Relaxed surfaces of Mg2ZnS3 (Cmc21)

Miller indices refer to the conventional cell with roughly a = 11.8 Å, b = 6.8 Å, c = 6.4 Å. A slab's termination, or an adsorbate's site, needn't be the most stable one. Unless it was free, the lattice is the bulk crystal's, which may come from another functional.

A (110) slab (8 Mg, 12 S and 4 Zn atoms), relaxed in r2SCAN+rVV10:
24
Lattice="6.368 0 0 0 6.8314 0 0 0 24.3128" pbc="T T F"
S 4.045 3.858 7.072
S 0.723 6.303 7.106
Mg 3.015 5.931 7.551
Zn 6.14 4.354 7.659
Mg 0.057 0.599 9.132
Mg 3.262 2.844 9.111
S 0.801 2.933 9.153
S 3.969 0.512 9.272
S 3.977 4.05 11.139
Mg 0.06 4.025 11.217
S 0.876 6.332 11.197
Zn 3.221 6.269 11.226
S 4.06 0.5 13.116
Zn 0.037 0.562 13.086
Mg 3.244 2.806 13.096
S 0.793 2.782 13.173
S 0.785 6.319 15.041
S 3.985 3.898 15.159
Mg 0.078 3.988 15.202
Mg 3.241 6.232 15.181
Zn 2.956 2.477 16.653
Mg 6.199 0.901 16.762
S 3.907 0.528 17.207
S 0.861 2.973 17.24

A (313) slab (48 Mg, 72 S and 24 Zn atoms), relaxed in r2SCAN+rVV10 with the first 56 atoms held:
144
Lattice="13.4343 0 0 3.0269 21.2462 0 0 0 25.1547" pbc="T T F"
S 6.418 8.713 10.605
S 14.648 19.336 10.605
Mg 1.117 1.645 10.766
Zn 12.774 5.191 10.775
Mg 11.065 8.697 10.783
Mg 9.347 12.268 10.766
Zn 7.57 15.814 10.775
Mg 5.862 19.32 10.783
S 13.148 3.225 11.986
S 9.622 10.208 12.045
S 7.944 13.848 11.986
S 4.418 20.831 12.045
S 11.517 6.671 12.066
S 6.313 17.294 12.066
Zn 4.358 3.212 12.264
S 4.694 5.525 12.327
Mg 2.591 6.763 12.293
S 3.017 9.166 12.268
Mg 14.308 10.333 12.275
Zn 12.588 13.835 12.264
S 12.925 16.148 12.327
Mg 10.822 17.386 12.293
S 11.247 19.789 12.268
Mg 9.104 20.956 12.275
S 6.415 2.124 12.407
S 14.645 12.747 12.407
Mg 11.062 2.108 12.586
Mg 9.345 5.679 12.569
Zn 7.568 9.225 12.578
Mg 5.859 12.731 12.586
Mg 4.141 16.302 12.569
Zn 15.798 19.848 12.578
S 9.619 3.618 13.848
S 7.941 7.259 13.789
S 4.415 14.241 13.848
S 2.738 17.882 13.789
S 11.514 0.082 13.869
S 6.31 10.705 13.869
Mg 2.588 0.174 14.095
S 3.014 2.577 14.07
Mg 0.87 3.744 14.078
Zn 12.585 7.246 14.067
S 12.922 9.559 14.129
Mg 10.819 10.797 14.095
S 11.245 13.2 14.07
Mg 9.101 14.367 14.078
Zn 7.382 17.869 14.067
S 7.719 20.182 14.129
S 1.208 6.158 14.21
S 9.439 16.781 14.21
Zn 7.565 2.635 14.381
Mg 5.856 6.142 14.389
Mg 4.138 9.712 14.372
Zn 2.361 13.259 14.381
Mg 14.086 16.765 14.389
Mg 12.369 20.336 14.372
Mg 6.717 4.307 8.344
S 3.507 9.184 8.333
Zn 12.639 18.249 8.299
S 6.914 1.998 8.427
S 5.093 5.93 8.357
Mg 3.183 11.459 8.393
S 14.925 13.043 8.422
S 13.474 16.301 8.383
S 11.623 20.115 8.359
S 0.181 1.168 8.599
S 8.35 11.793 8.624
S 4.862 18.823 8.63
S 11.823 4.788 8.676
S 10.017 8.163 8.657
S 6.65 15.432 8.676
Mg 11.811 2.5 9.241
Zn 10.074 6.027 9.235
Mg 8.188 9.534 9.228
Zn 4.868 16.68 9.173
Mg 6.625 13.184 9.348
Mg 3.066 20.189 9.309
Zn 5.052 1.392 9.466
Mg 3.352 4.909 9.548
Mg 1.59 8.419 9.457
Zn 13.3 11.971 9.476
Mg 9.819 19.138 9.573
Mg 11.643 15.499 9.673
S 13.2 9.815 10.127
S 3.324 2.625 10.208
S 1.444 6.174 10.202
S 11.552 13.208 10.244
S 9.72 16.823 10.177
S 7.963 20.473 10.159
S 8.217 5.059 10.293
S 4.653 12.13 10.359
S 3.162 15.816 10.427
S 10.036 1.496 10.494
Mg 6.108 6.368 10.546
Zn 4.366 9.679 10.458
Zn 12.638 20.496 10.492
Mg 7.936 2.593 10.606
Mg 2.584 13.519 10.588
Mg 14.494 16.933 10.571
S 4.322 7.576 15.448
S 7.802 0.603 15.534
S 2.632 11.27 15.454
S 6.425 4.169 15.607
S 14.449 14.722 15.61
S 12.792 18.339 15.624
S 11.275 6.664 15.842
Zn 12.495 0.617 15.947
S 13.007 2.865 15.925
S 9.295 10.192 15.939
S 7.724 13.709 15.938
S 6.164 17.126 15.9
Mg 11.009 4.294 16.044
Mg 9.139 7.681 15.983
Zn 7.222 11.46 16.032
Mg 5.567 14.766 15.987
Mg 4.098 18.461 16.027
S 4.186 20.892 15.993
Mg 4.33 3.237 16.285
Mg 14.117 9.955 16.349
Mg 12.209 13.869 16.331
Mg 8.609 20.749 16.413
Zn 2.1 6.514 16.522
Mg 8.512 16.451 16.748
Zn 11.004 17.549 16.757
Mg 1.821 2.067 17.004
Zn 10.908 10.909 17.178
Zn 2.521 15.477 17.185
Mg 9.313 1.377 17.253
S 2.582 4.427 17.319
Zn 7.853 4.932 17.265
Mg 5.649 8.281 17.291
Mg 14.33 19.061 17.348
S 4.119 1.148 17.352
Mg 3.975 11.83 17.37
S 10.72 15.414 17.385
S 12.79 11.781 17.55
S 9.249 18.686 17.515
S 1.625 8.327 17.701
S 5.962 10.612 17.718
S 11.224 0.098 17.796
S 7.659 7.082 17.786
S 4.169 14.142 17.848
S 2.683 17.615 17.793
S 9.541 3.638 17.861

A (100) slab (8 Mg, 12 S and 4 Zn atoms), relaxed in r2SCAN+rVV10 with the first 8 atoms held:
24
Lattice="6.368 0 0 0 6.8286 0 0 0 24.2462" pbc="T T F"
Mg 0.005 1.151 11.124
Mg 3.189 5.677 11.124
S 3.928 1.175 11.169
S 0.744 5.654 11.169
Zn 3.178 2.301 13.077
S 0.838 2.354 13.077
S 4.022 4.474 13.077
Zn 6.362 4.528 13.077
S 3.988 1.144 7.067
S 0.804 5.685 7.067
Zn 6.122 0.754 7.6
Zn 2.938 6.075 7.6
S 0.752 2.222 9.064
Mg 3.214 2.269 9.062
Mg 0.03 4.559 9.062
S 3.936 4.606 9.064
S 3.946 1.188 14.983
S 0.762 5.641 14.983
Mg 0.04 1.149 15.08
Mg 3.224 5.68 15.08
Mg 2.971 2.56 16.717
Mg 6.155 4.268 16.717
S 0.698 2.139 17.175
S 3.882 4.689 17.175

A (310) slab (12 Mg, 18 S and 6 Zn atoms), relaxed in r2SCAN+rVV10:
36
Lattice="6.368 0 0 0 11.8291 0 0 0 22.4384" pbc="T T F"
S 0.697 0.994 7.018
S 0.829 5.001 7.128
S 0.688 8.818 7.114
Mg 2.932 1.009 7.644
Mg 2.948 8.808 7.683
Zn 2.907 4.967 7.833
Mg 0.088 2.978 8.226
Zn 0.118 6.892 8.22
Mg 0.073 10.857 8.251
S 3.984 3.034 8.4
S 4.09 6.824 8.403
S 3.973 10.837 8.476
S 0.844 6.913 10.512
S 0.818 2.883 10.616
S 0.895 10.926 10.616
Mg 3.284 6.902 10.738
Zn 3.235 10.866 10.736
Mg 3.266 2.935 10.763
Zn 0.051 0.969 11.703
Mg 0.1 4.934 11.7
Mg 0.082 8.9 11.676
S 4.079 0.91 11.822
S 4.002 8.952 11.822
S 4.028 4.923 11.927
S 0.789 0.998 13.963
S 0.906 5.011 14.036
S 0.8 8.802 14.039
Mg 3.257 0.979 14.188
Zn 3.302 4.943 14.219
Mg 3.272 8.857 14.212
Zn 6.091 6.869 14.605
Mg 6.132 3.028 14.755
Mg 6.116 10.827 14.794
S 3.872 3.017 15.324
S 4.012 6.835 15.31
S 3.881 10.841 15.42

A (113) slab (48 Mg, 72 S and 24 Zn atoms), relaxed in r2SCAN+rVV10 with the first 52 atoms held:
144
Lattice="13.6628 0 0 3.4074 18.8518 0 0 0 26.3143" pbc="T T F"
Mg 2.817 14.213 11.156
Mg 9.649 14.213 11.156
S 3.94 16.38 11.163
S 10.772 16.38 11.163
Mg 3.974 3.88 11.481
Mg 10.805 3.88 11.481
S 2.883 6.061 11.583
S 9.715 6.061 11.583
Zn 6.269 12.375 11.804
Zn 13.101 12.375 11.804
S 7.356 14.432 11.962
S 14.187 14.432 11.962
Zn 0.557 1.981 12.151
Zn 7.388 1.981 12.151
S 6.298 4.05 12.205
S 13.13 4.05 12.205
Mg 2.852 10.484 12.494
Mg 9.684 10.484 12.494
S 4.054 12.608 12.517
S 10.886 12.608 12.517
Mg 4.008 0.151 12.819
Mg 10.84 0.151 12.819
S 2.772 2.255 12.849
S 9.603 2.255 12.849
Mg 6.236 8.646 13.154
Mg 13.067 8.646 13.154
S 7.359 10.813 13.161
S 14.19 10.813 13.161
Mg 3.968 17.165 13.479
Mg 10.8 17.165 13.479
S 6.302 0.494 13.581
S 13.133 0.494 13.581
Zn 2.856 6.808 13.801
Zn 9.688 6.808 13.801
S 3.943 8.865 13.96
S 10.774 8.865 13.96
Zn 7.382 15.266 14.149
Zn 14.214 15.266 14.149
S 6.293 17.335 14.203
S 13.124 17.335 14.203
Mg 6.271 4.917 14.492
Mg 13.102 4.917 14.492
S 7.473 7.041 14.514
S 14.304 7.041 14.514
Mg 4.003 13.436 14.817
Mg 10.834 13.436 14.817
S 9.598 15.54 14.847
S 16.429 15.54 14.847
Mg 2.823 3.079 15.152
Mg 9.654 3.079 15.152
S 3.946 5.246 15.159
S 10.777 5.246 15.159
S 6.085 9.404 7.327
S 16.672 17.386 7.458
S 10.908 17.864 7.716
S 10.656 6.87 7.83
S 3.62 6.77 7.93
Mg 5.961 7.112 7.907
Mg 3.992 15.372 8.001
S 6.405 15.471 8.11
Mg 11.096 15.56 8.147
S 13.422 15.225 8.236
Zn 2.617 4.869 8.436
Zn 9.78 4.968 8.381
S 14.071 4.943 8.478
S 7.381 5.154 8.483
Mg 4.48 10.874 8.591
Zn 14.477 13.371 8.708
Zn 7.393 13.621 8.701
S 9.714 13.594 8.737
S 3.059 13.192 8.796
Mg 9.277 0.456 8.949
Mg 12.941 2.946 8.959
S 10.53 2.919 9.105
S 3.859 3.057 9.121
Mg 6.241 3.195 9.094
Mg 7.402 9.596 9.332
Mg 10.82 11.568 9.382
S 13.208 11.604 9.52
Mg 2.738 0.976 9.552
S 6.463 11.817 9.632
Zn 16.404 17.822 9.594
Zn 9.772 18.034 9.701
Mg 14.288 9.5 9.894
S 0.428 1.117 9.995
S 7.282 1.316 10.021
Zn 10.756 7.49 9.958
Zn 3.882 7.532 10.096
S 2.966 9.687 10.155
S 9.7 9.657 10.175
Mg 6.276 16.08 10.468
Mg 13.175 16.096 10.5
S 7.557 18.173 10.491
S 14.252 18.247 10.49
S 6.165 7.899 10.747
Mg 14.213 5.732 10.772
Mg 7.42 5.829 10.904
S 12.964 7.823 10.864
Mg 14.16 11.665 15.385
S 6.319 13.733 15.533
Mg 7.433 11.519 15.588
S 13.112 13.799 15.587
Zn 13.064 1.204 15.836
Zn 6.282 1.121 15.86
S 7.336 3.248 16
S 14.185 3.295 16.013
Zn 10.529 9.492 16.197
Zn 4.046 9.577 16.225
S 9.829 11.723 16.244
S 2.787 11.778 16.267
S 10.817 1.396 16.493
S 4.032 1.468 16.506
Mg 13.176 18.027 16.531
Mg 6.424 18.114 16.51
Mg 14.008 7.835 16.807
S 12.945 10.089 16.835
Mg 7.303 7.97 16.925
S 6.119 10.062 16.934
Mg 16.66 16.628 17.23
Mg 9.782 16.227 17.299
S 10.922 18.665 17.343
S 4.151 18.828 17.305
Zn 6.111 14.964 17.46
Mg 10.587 5.891 17.581
Mg 3.762 5.98 17.593
S 9.591 8.097 17.665
S 2.605 8.375 17.655
Mg 8.82 1.95 17.846
Mg 11.796 12.314 17.765
Mg 2.078 2.038 17.876
Zn 7.43 4.76 17.989
Zn 14.285 4.761 17.992
Mg 16.071 13.517 18.01
Zn 13.165 14.812 18.047
S 7.506 16.606 18.009
Mg 15.041 10.525 18.095
S 14.412 16.642 18.058
S 6.02 6.384 18.264
S 12.863 6.36 18.301
S 11.013 14.505 18.509
S 4.153 14.975 18.542
S 9.343 4.078 18.842
S 2.558 4.18 18.864
S 14.116 12.63 19.033

A (023) slab (24 Mg, 36 S and 12 Zn atoms), relaxed in r2SCAN+rVV10 with the first 27 atoms held:
72
Lattice="11.8339 0 0 -5.917 12.0611 0 0 0 25.1361" pbc="T T F"
Zn 5.917 3.848 10.736
Mg 1.953 3.875 10.765
Mg 9.881 3.875 10.765
S 4.009 4.409 11.967
S 7.825 4.409 11.967
S 0 4.456 12.108
Mg 1.953 0.238 12.254
Mg 9.881 0.238 12.254
Zn 5.917 0.276 12.264
S 5.917 10.838 12.326
S -1.908 10.985 12.306
S 1.908 10.985 12.306
Zn 0 6.748 12.539
Mg 3.964 6.774 12.568
Mg 7.87 6.774 12.568
S -1.908 7.309 13.77
S 1.908 7.309 13.77
S 5.917 7.356 13.911
S 5.917 1.676 14.129
S 1.908 1.823 14.109
S 9.926 1.823 14.109
Mg 3.964 3.138 14.056
Mg 7.87 3.138 14.056
Zn 0 3.176 14.067
Zn 5.917 9.648 14.341
Mg -1.953 9.674 14.371
Mg 1.953 9.674 14.371
S -1.823 10.576 8.229
S 1.859 10.484 8.297
Mg 4.048 9.828 8.404
S 6.228 10.598 8.425
S 5.937 4.873 8.648
S -1.887 4.995 8.626
S 1.906 5.07 8.662
Mg 7.912 6.073 9.114
Zn -0.02 6.089 9.161
Mg 3.933 0.506 9.262
Mg 3.975 5.973 9.274
Zn 0.014 0.509 9.413
Mg 7.811 0.503 9.363
S 9.905 1.457 10.127
S 1.903 1.511 10.17
Mg -1.962 9.472 10.248
S 5.883 1.557 10.292
S 4.03 8.158 10.384
Mg 1.785 9.36 10.444
S 7.893 8.017 10.517
Zn 6.147 9.461 10.464
S -0.085 7.892 10.555
S -4 10.256 15.568
S 3.996 10.261 15.557
S 0.002 10.059 15.726
S -0.002 4.704 15.866
Mg -2.148 6.003 15.902
Mg 2.144 5.987 15.92
Zn 5.918 6.115 15.943
S 4.131 4.613 15.965
S 7.703 4.611 15.975
Mg 2.12 0.572 16.273
Mg 9.718 0.574 16.278
Zn 5.916 0.028 16.721
Mg 5.922 2.796 16.721
Zn 0 2.939 17.095
Zn -0.004 8.335 17.241
Mg -3.945 8.615 17.327
Mg 3.947 8.618 17.318
S 4.126 1.179 17.423
S 7.711 1.172 17.424
S 0.001 0.896 17.598
S -1.954 7.44 17.827
S 1.954 7.447 17.82
S 5.915 7.451 17.831

A (313) slab (48 Mg, 72 S and 24 Zn atoms), relaxed in r2SCAN+rVV10 with the first 54 atoms held:
144
Lattice="13.4343 0 0 3.0269 21.2462 0 0 0 25.2167" pbc="T T F"
S 13.148 3.225 10.766
S 11.517 6.671 10.845
S 9.622 10.208 10.825
S 7.944 13.848 10.766
S 6.313 17.294 10.845
S 4.418 20.831 10.825
Zn 4.358 3.212 11.044
S 3.017 9.166 11.047
Zn 12.588 13.835 11.044
S 11.247 19.789 11.047
S 4.694 5.525 11.106
Mg 2.591 6.763 11.072
Mg 14.308 10.333 11.055
S 12.925 16.148 11.106
Mg 10.822 17.386 11.072
Mg 9.104 20.956 11.055
S 6.415 2.124 11.187
S 14.645 12.747 11.187
Mg 9.345 5.679 11.348
Mg 4.141 16.302 11.348
Mg 11.062 2.108 11.365
Zn 7.568 9.225 11.357
Mg 5.859 12.731 11.365
Zn 15.798 19.848 11.357
S 11.514 0.082 12.648
S 9.619 3.618 12.628
S 7.941 7.259 12.569
S 6.31 10.705 12.648
S 4.415 14.241 12.628
S 2.738 17.882 12.569
S 3.014 2.577 12.85
Zn 12.585 7.246 12.847
S 11.245 13.2 12.85
Zn 7.382 17.869 12.847
Mg 2.588 0.174 12.875
Mg 0.87 3.744 12.857
S 12.922 9.559 12.909
Mg 10.819 10.797 12.875
Mg 9.101 14.367 12.857
S 7.719 20.182 12.909
S 1.208 6.158 12.99
S 9.439 16.781 12.99
Zn 7.565 2.635 13.16
Mg 5.856 6.142 13.168
Mg 4.138 9.712 13.151
Zn 2.361 13.259 13.16
Mg 14.086 16.765 13.168
Mg 12.369 20.336 13.151
S 7.939 0.67 14.372
S 4.413 7.652 14.431
S 2.735 11.293 14.372
S 12.643 18.275 14.431
S 6.308 4.115 14.451
S 14.538 14.739 14.451
S 11.751 19.935 7.037
S 13.555 1.194 7.364
S 8.303 11.839 7.401
S 4.872 18.869 7.397
S 11.648 4.742 7.488
S 4.188 7.054 7.485
S 10.149 8.192 7.459
S 14.183 13.942 7.487
S 6.644 15.462 7.478
Mg 11.604 2.415 7.893
Mg 2.938 20.144 7.876
Zn 9.903 6.048 8.027
Mg 8.351 9.593 8.039
Mg 6.483 13.164 8.046
Zn 4.866 16.712 7.96
Mg 10.027 18.864 8.042
Mg 3.023 5.137 8.112
Zn 13.256 12.059 8.263
Mg 2.227 8.324 8.444
Zn 4.429 1.026 8.544
Mg 12.167 15.219 8.465
S 13.588 9.845 8.736
S 3.286 2.805 8.916
S 9.982 16.607 8.899
S 8.069 20.261 8.904
S 1.222 6.234 9.142
Zn 12.472 20.434 9.075
S 8.079 5.257 9.196
Mg 5.906 6.524 9.204
S 11.426 13.082 9.202
Mg 2.443 13.595 9.23
S 3.118 15.917 9.205
S 9.899 1.519 9.3
S 6.49 8.843 9.35
S 4.578 12.245 9.26
S 14.632 19.449 9.358
Mg 1.046 1.644 9.525
Zn 12.631 5.143 9.525
Mg 11.291 8.761 9.52
Zn 7.708 15.855 9.497
Mg 9.253 12.243 9.563
Mg 5.835 19.288 9.565
Mg 8.354 3.073 10.188
Zn 4.961 10.22 10.285
Mg 14.919 17.296 10.264
S 12.935 2.977 14.731
S 11.282 6.654 14.696
Mg 9.125 7.782 14.73
S 7.71 13.597 14.737
Mg 5.632 14.856 14.731
S 6.059 17.249 14.679
Zn 12.568 0.664 14.759
S 9.437 10.19 14.784
S 4.222 20.803 14.759
Mg 4.126 3.127 15.038
Mg 14.069 10.163 15.041
Mg 12.367 13.766 15.05
Zn 2.345 6.671 15.084
Zn 10.55 17.28 15.063
Mg 8.901 20.809 15.056
Mg 11.228 4.434 15.913
Mg 4.264 18.575 15.898
Zn 7.774 11.482 16
Zn 7.732 4.876 16.062
Zn 2.532 15.477 16.07
Mg 9.386 1.338 16.156
S 2.933 4.783 16.245
Mg 5.879 8.306 16.202
Mg 4.151 12.009 16.168
Mg 14.076 18.993 16.191
S 4.555 1.151 16.297
S 1.319 8.292 16.336
S 12.823 11.76 16.308
S 11.106 15.421 16.258
S 9.522 18.867 16.331
Zn 10.7 11.217 16.479
Zn 5.841 21.065 16.459
S 11.315 0.057 16.588
Mg 0.787 3.944 16.606
S 7.82 7.035 16.609
Mg 12.808 7.038 16.601
Mg 9.236 14.074 16.575
Mg 7.308 18.19 16.572
S 4.327 14.303 16.677
S 5.865 10.564 16.811
S 9.251 3.529 16.927
S 15.772 17.532 16.863
S 12.581 5.067 17.825
S 9.133 12.081 17.814
S 5.629 19.29 17.784

A (312) slab (40 Mg, 60 S and 20 Zn atoms), relaxed in r2SCAN+rVV10 with the first 48 atoms held:
120
Lattice="9.3391 0 0 0.0081 23.6583 0 0 0 25.9876" pbc="T T F"
S 2.947 8.938 10.796
S 2.951 20.767 10.796
S 3.01 0.92 10.864
S 2.864 4.93 10.872
S 3.014 12.749 10.864
S 2.868 16.759 10.872
Mg 0.765 0.985 11.818
Zn 0.733 4.952 11.834
Mg 0.743 8.853 11.841
Mg 0.769 12.815 11.818
Zn 0.737 16.781 11.834
Mg 0.747 20.682 11.841
S 5.977 6.902 12.323
S 5.981 18.732 12.323
S 5.894 2.895 12.4
S 5.898 14.724 12.4
S 5.96 10.912 12.47
S 5.964 22.742 12.47
Zn 4.586 0.966 12.594
Mg 4.569 4.932 12.626
Mg 4.594 8.894 12.603
Zn 4.59 12.795 12.594
Mg 4.573 16.761 12.626
Mg 4.599 20.723 12.603
S 0.447 3.022 13.125
S 0.451 14.852 13.125
S 0.513 6.834 13.193
S 0.368 10.844 13.201
S 0.518 18.663 13.193
S 0.372 22.673 13.201
Mg 7.607 6.899 14.147
Mg 7.611 18.728 14.147
Mg 7.582 2.937 14.17
Zn 7.575 10.866 14.163
Mg 7.586 14.766 14.17
Zn 7.579 22.695 14.163
S 3.477 0.987 14.652
S 3.398 8.809 14.729
S 3.481 12.816 14.652
S 3.402 20.638 14.729
S 3.46 4.997 14.799
S 3.464 16.826 14.799
Mg 2.094 2.979 14.932
Zn 2.089 6.88 14.923
Mg 2.098 14.808 14.932
Zn 2.094 18.709 14.923
Mg 2.073 10.846 14.955
Mg 2.077 22.675 14.955
S 1.759 6.916 7.649
S 1.825 18.789 7.634
Mg 4.38 0.729 7.661
S 1.706 2.896 7.661
S 1.786 10.958 7.703
S 1.681 14.793 7.674
S 1.987 22.96 7.701
S 5.373 2.779 8.294
Mg 6.257 8.811 8.334
Zn 5.659 16.779 8.269
Mg 0.762 4.942 8.412
Zn 0.836 12.859 8.367
S 5.565 14.67 8.395
S 5.67 18.894 8.447
Mg 1.018 20.842 8.427
Zn 0.755 1.054 8.451
S 5.635 6.604 8.468
S 5.505 10.982 8.515
Mg 0.842 16.835 8.496
S 5.407 22.425 8.463
Mg 0.981 8.92 8.554
Mg 3.423 6.861 9.396
Zn 3.386 10.918 9.384
Mg 3.344 14.709 9.424
Mg 3.43 18.778 9.418
Mg 3.335 3.005 9.491
Zn 3.443 22.644 9.595
S 8.476 0.955 10.018
S 8.316 8.817 9.986
S 8.555 12.86 10.002
S 8.506 20.719 10.024
Mg 6.939 2.874 10.107
S 8.446 4.86 10.169
S 8.428 16.857 10.171
Zn 7.14 18.831 10.239
Mg 7.019 22.667 10.195
Zn 7.039 6.676 10.267
Mg 7.078 10.997 10.318
Mg 7.114 14.776 10.259
S 7.42 0.919 15.414
S 7.207 8.956 15.403
S 7.347 16.76 15.48
S 7.275 20.761 15.532
S 7.29 4.887 15.578
S 7.344 12.791 15.558
Mg 5.294 1.028 16.427
Mg 5.035 8.835 16.575
Mg 5.069 13.049 16.602
Zn 9.161 0.835 16.745
Zn 5.004 4.925 16.748
Mg 4.941 20.792 16.72
Mg 9.337 4.732 16.842
Zn 9.259 12.905 16.759
Mg 9.214 16.71 16.866
Mg 9.244 20.693 16.879
S 0.84 6.888 17.041
S 0.792 10.857 17.123
Zn 5.832 16.856 17.122
S 1.069 2.637 17.214
Mg 7.81 7.428 17.179
S 1.121 14.763 17.202
S 1.183 18.643 17.15
S 1.078 22.732 17.253
Mg 3.222 17.013 17.374
S 4.698 2.895 17.785
S 4.607 22.913 17.849
Mg 2.989 1.097 17.913
S 5.551 6.88 17.898
S 4.892 10.959 17.946
Zn 2.783 11.054 17.891
S 4.73 15.076 17.889
S 4.912 18.694 17.971

A (010) slab (12 Mg, 18 S and 6 Zn atoms), relaxed in r2SCAN+rVV10:
36
Lattice="6.368 0 0 0 11.8339 0 0 0 22.4428" pbc="T T F"
S 4 0 7.02
S 3.884 3.998 7.12
S 3.884 7.836 7.12
Mg 6.141 3.96 7.695
Mg 6.141 7.874 7.695
Zn 6.047 0 7.798
Mg 3.266 1.949 8.23
Zn 3.309 5.917 8.24
Mg 3.266 9.884 8.23
S 0.792 1.899 8.406
S 0.792 9.935 8.406
S 0.916 5.917 8.482
S 4.105 5.917 10.506
S 4 1.902 10.622
S 4 9.932 10.622
Zn 0.072 5.917 10.698
Mg 0.079 1.951 10.772
Mg 0.079 9.883 10.772
Zn 3.256 0 11.745
Mg 3.263 3.966 11.671
Mg 3.263 7.867 11.671
S 0.816 4.015 11.821
S 0.816 7.819 11.821
S 0.921 0 11.937
S 4.1 0 13.961
S 3.976 4.018 14.037
S 3.976 7.816 14.037
Zn 0.125 0 14.203
Mg 0.082 3.967 14.212
Mg 0.082 7.866 14.212
Zn 2.863 5.917 14.645
Mg 2.957 1.957 14.748
Mg 2.957 9.877 14.748
S 0.7 1.919 15.323
S 0.7 9.915 15.323
S 0.816 5.917 15.422

A (113) slab (24 Mg, 36 S and 12 Zn atoms), relaxed in r2SCAN+rVV10 with the first 28 atoms held:
72
Lattice="6.8314 0 0 3.4074 18.8518 0 0 0 26.0027" pbc="T T F"
Mg 7.421 5.718 10.822
S 6.185 7.822 10.851
Mg 2.817 14.213 11.156
S 3.94 16.38 11.163
Mg 3.974 3.88 11.481
S 2.883 6.061 11.583
Zn 6.269 12.375 11.804
S 7.356 14.432 11.962
Zn 0.557 1.981 12.151
S 6.298 4.05 12.205
Mg 2.852 10.484 12.494
S 4.054 12.608 12.517
Mg 4.008 0.151 12.819
S 2.772 2.255 12.849
Mg 6.236 8.646 13.154
S 7.359 10.813 13.161
Mg 3.968 17.165 13.479
S 6.302 0.494 13.581
Zn 2.856 6.808 13.801
S 3.943 8.865 13.96
Zn 7.382 15.266 14.149
S 6.293 17.335 14.203
Mg 6.271 4.917 14.492
S 7.473 7.041 14.514
Mg 4.003 13.436 14.817
S 9.598 15.54 14.847
Mg 2.823 3.079 15.152
S 3.946 5.246 15.159
S 6.132 9.367 7.381
S 3.971 17.729 7.727
Mg 5.905 7.103 7.946
S 3.558 6.791 7.961
Mg 4.307 15.398 8.127
S 6.693 15.357 8.179
S 7.231 5.03 8.43
Zn 2.739 4.821 8.47
Mg 4.515 10.881 8.629
Zn 7.714 13.473 8.684
S 3.151 13.318 8.756
Mg 2.286 0.263 8.955
Mg 6.016 3.052 9.007
S 3.642 2.878 9.136
Mg 7.416 9.563 9.417
S 6.516 11.806 9.641
Zn 9.653 17.978 9.705
S 0.381 1.289 10.01
Zn 3.864 7.602 10.145
S 2.933 9.718 10.125
S 7.441 18.235 10.431
Mg 6.351 16.063 10.5
Mg 7.38 11.525 15.515
S 6.322 13.744 15.595
Zn 6.268 1.12 15.871
S 7.342 3.237 16.009
S 2.873 11.712 16.134
Zn 3.844 9.503 16.22
S 4.019 1.448 16.509
Mg 6.419 18.107 16.507
Mg 7.278 8.004 16.945
S 5.999 10.22 17.034
Mg 3.003 16.242 17.285
S 4.128 18.649 17.319
Mg 3.767 5.938 17.576
S 2.732 8.143 17.631
Mg 4.65 12.226 17.648
Zn 6.23 15.029 17.591
Mg 1.995 1.974 17.841
Zn 7.484 4.801 18.009
S 7.59 16.678 18.049
S 6.042 6.391 18.249
S 4.29 14.456 18.505
S 2.553 4.091 18.841

A (203) slab (24 Mg, 36 S and 12 Zn atoms), relaxed in r2SCAN+rVV10 with the first 28 atoms held:
72
Lattice="6.8286 0 0 3.4143 18.8585 0 0 0 26.0195" pbc="T T F"
Zn 1.114 0.002 10.806
S 5.654 16.812 10.868
S 8.003 8.189 11.157
Mg 2.263 10.374 11.156
Mg 4.566 1.837 11.476
S 9.183 18.576 11.601
Zn 5.715 12.216 11.805
S 4.589 10.167 11.867
S 2.24 1.544 12.156
Mg 1.151 3.729 12.155
Mg 9.092 14.051 12.475
S 7.889 11.931 12.6
Zn 4.528 5.571 12.804
S 5.654 3.523 12.866
S 4.589 13.758 13.155
Mg 5.677 15.943 13.154
Mg 7.98 7.406 13.474
S 2.354 5.286 13.599
Zn 9.129 17.785 13.803
S 8.003 15.737 13.865
S 5.654 7.114 14.154
Mg 4.566 9.298 14.153
Mg 2.263 0.762 14.473
S 4.474 17.5 14.598
Zn 7.942 11.141 14.802
S 2.24 9.092 14.864
S 4.589 0.469 15.153
Mg 5.677 2.654 15.152
S 4.629 15.709 7.02
S 2.317 7.167 7.446
Mg 5.668 17.649 7.523
S 8.03 17.797 7.804
Mg 7.986 9.098 7.91
S 5.639 9.162 8.112
Zn 5.633 0.762 8.383
S 1.077 0.761 8.521
Mg 4.653 11.192 8.593
S 2.246 11.18 8.787
Mg 2.24 2.757 8.985
S 4.623 2.692 9.108
Zn 7.981 13.083 9.327
Mg 4.552 15.198 9.258
Mg 5.698 4.82 9.484
Zn 2.321 6.791 9.602
S 5.751 13.045 9.619
S 1.183 4.629 9.903
Mg 7.969 16.986 10.091
S 9.106 14.821 10.172
Mg 5.686 8.495 10.421
S 4.421 6.408 10.639
Mg 4.542 13.034 15.496
S 5.744 10.874 15.648
S 1.159 2.469 15.903
Zn 2.07 4.699 15.88
S 9.046 12.729 16.088
Mg 8.049 14.982 16.17
S 4.395 4.269 16.507
Mg 5.651 6.431 16.551
S 5.835 14.362 17.035
Zn 4.606 16.543 16.967
S 7.906 6.144 17.278
Mg 2.113 8.397 17.276
Mg 7.151 12.22 17.503
Mg 8.012 18.345 17.514
Zn 5.829 9.467 17.719
S 9.29 16.335 17.66
Mg 0.913 0.993 17.835
S 4.371 7.887 17.97
Zn 4.96 2.924 18.081
S 5.762 18.074 18.224
S 7.707 10.151 18.613
S 5.68 1.196 19.061
